Relaxed surfaces of ScTiZrAgTe6 (P312)

Miller indices refer to the conventional cell with roughly a = 7.0 Å, c = 6.9 Å. A slab's termination, or an adsorbate's site, needn't be the most stable one. Unless it was free, the lattice is the bulk crystal's, which may come from another functional.

A (0001) slab (4 Ag, 4 Sc, 24 Te, 4 Ti and 4 Zr atoms), relaxed in RPBE:
40
Lattice="7.0169 0 0 0 12.1536 0 0 0 29.4524" pbc="T T F"
Ag 0.029 0.003 8.141
Te 1.302 9.975 9.35
Te 1.199 2.226 9.367
Te 4.752 4.079 9.384
Te 1.108 6.007 9.394
Te 4.639 8.148 9.371
Te 4.517 12.093 9.353
Sc 0.024 0.007 11.123
Zr 3.559 2.071 11.123
Ti 6.944 4.136 11.119
Sc 3.477 6.073 11.14
Zr 6.962 8.063 11.095
Ti 3.571 10.043 11.128
Te 5.891 2.094 12.837
Te 2.228 4.013 12.841
Te 2.32 8.214 12.841
Te 5.781 10.099 12.833
Te 2.427 12.094 12.787
Te 5.891 6.022 12.886
Ag 0.1 0.001 14.747
Ag 3.409 6.078 14.706
Te 1.189 2.137 16.612
Te 4.744 4.022 16.619
Te 4.634 8.171 16.616
Te 1.28 10.09 16.611
Te 4.634 12.099 16.566
Te 1.081 6.017 16.665
Ti 6.955 3.966 18.324
Sc 3.484 6.083 18.329
Zr 6.966 8.148 18.33
Ti 3.582 10.213 18.334
Sc 0.031 12.15 18.312
Zr 3.563 1.986 18.357
Te 5.886 2.071 20.081
Te 2.206 3.898 20.103
Te 6.008 6.016 20.099
Te 2.31 8.303 20.085
Te 5.773 10.156 20.068
Te 2.4 12.084 20.058
Ag 3.48 6.079 21.312

A (0001) slab with H added as an adsorbate (4 Ag, 1 H, 4 Sc, 24 Te, 4 Ti and 4 Zr atoms), relaxed in RPBE with the first 33 atoms held:
41
Lattice="7.0169 0 0 0 12.1536 0 0 0 29.4524" pbc="T T F"
Ag 0.029 0.003 6.891
Te 1.199 2.226 8.117
Te 4.752 4.079 8.134
Te 1.108 6.007 8.144
Te 4.639 8.148 8.121
Te 1.302 9.975 8.1
Te 4.517 12.093 8.103
Zr 6.962 8.063 9.845
Sc 0.024 0.007 9.873
Zr 3.559 2.071 9.873
Ti 6.944 4.136 9.869
Sc 3.477 6.073 9.89
Ti 3.571 10.043 9.878
Te 2.427 12.094 11.537
Te 5.891 2.094 11.587
Te 2.228 4.013 11.591
Te 5.891 6.022 11.636
Te 2.32 8.214 11.591
Te 5.781 10.099 11.583
Ag 0.1 0.001 13.497
Ag 3.409 6.078 13.456
Te 4.634 12.099 15.316
Te 1.189 2.137 15.362
Te 4.744 4.022 15.369
Te 1.081 6.017 15.415
Te 4.634 8.171 15.366
Te 1.28 10.09 15.361
Zr 3.563 1.986 17.107
Ti 6.955 3.966 17.074
Sc 3.484 6.083 17.079
Zr 6.966 8.148 17.08
Ti 3.582 10.213 17.084
Sc 0.031 12.15 17.062
Te 2.311 8.307 18.848
Te 5.864 2.042 18.852
Te 2.196 3.891 18.864
Te 6.013 6.01 18.85
Te 5.777 10.136 18.856
H 0.829 11.659 18.967
Te 2.582 12.061 19.009
Ag 3.484 6.068 20.057

A (0001) slab with H added as an adsorbate (4 Ag, 1 H, 4 Sc, 24 Te, 4 Ti and 4 Zr atoms), relaxed in RPBE with the first 33 atoms held:
41
Lattice="7.0169 0 0 0 12.1536 0 0 0 29.4524" pbc="T T F"
Ag 0.029 0.003 6.891
Te 1.199 2.226 8.117
Te 4.752 4.079 8.134
Te 1.108 6.007 8.144
Te 4.639 8.148 8.121
Te 1.302 9.975 8.1
Te 4.517 12.093 8.103
Zr 6.962 8.063 9.845
Sc 0.024 0.007 9.873
Zr 3.559 2.071 9.873
Ti 6.944 4.136 9.869
Sc 3.477 6.073 9.89
Ti 3.571 10.043 9.878
Te 2.427 12.094 11.537
Te 5.891 2.094 11.587
Te 2.228 4.013 11.591
Te 5.891 6.022 11.636
Te 2.32 8.214 11.591
Te 5.781 10.099 11.583
Ag 0.1 0.001 13.497
Ag 3.409 6.078 13.456
Te 4.634 12.099 15.316
Te 1.189 2.137 15.362
Te 4.744 4.022 15.369
Te 1.081 6.017 15.415
Te 4.634 8.171 15.366
Te 1.28 10.09 15.361
Zr 3.563 1.986 17.107
Ti 6.955 3.966 17.074
Sc 3.484 6.083 17.079
Zr 6.966 8.148 17.08
Ti 3.582 10.213 17.084
Sc 0.031 12.15 17.062
Te 5.887 2.078 18.836
Te 5.775 10.163 18.827
H 2.746 10.466 18.774
Te 2.197 3.879 18.88
Te 6.022 6.009 18.851
Te 2.294 8.215 18.865
Te 2.304 0.14 18.968
Ag 3.523 6.009 20.094

A (0001) slab with CO added as an adsorbate (4 Ag, 1 C, 1 O, 4 Sc, 24 Te, 4 Ti and 4 Zr atoms), relaxed in RPBE with the first 33 atoms held:
42
Lattice="7.0169 0 0 0 12.1536 0 0 0 29.4524" pbc="T T F"
Ag 0.029 0.003 6.891
Te 1.199 2.226 8.117
Te 4.752 4.079 8.134
Te 1.108 6.007 8.144
Te 4.639 8.148 8.121
Te 1.302 9.975 8.1
Te 4.517 12.093 8.103
Zr 6.962 8.063 9.845
Sc 0.024 0.007 9.873
Zr 3.559 2.071 9.873
Ti 6.944 4.136 9.869
Sc 3.477 6.073 9.89
Ti 3.571 10.043 9.878
Te 2.427 12.094 11.537
Te 5.891 2.094 11.587
Te 2.228 4.013 11.591
Te 5.891 6.022 11.636
Te 2.32 8.214 11.591
Te 5.781 10.099 11.583
Ag 0.1 0.001 13.497
Ag 3.409 6.078 13.456
Te 4.634 12.099 15.316
Te 1.189 2.137 15.362
Te 4.744 4.022 15.369
Te 1.081 6.017 15.415
Te 4.634 8.171 15.366
Te 1.28 10.09 15.361
Zr 3.563 1.986 17.107
Ti 6.955 3.966 17.074
Sc 3.484 6.083 17.079
Zr 6.966 8.148 17.08
Ti 3.582 10.213 17.084
Sc 0.031 12.15 17.062
Te 5.891 2.072 18.833
Te 2.222 3.937 18.827
Te 5.971 6.016 18.83
Te 2.328 8.268 18.812
Te 5.778 10.155 18.821
Te 2.404 12.084 18.81
Ag 3.483 6.082 20.243
C 3.469 6.076 22.348
O 3.462 6.07 23.491
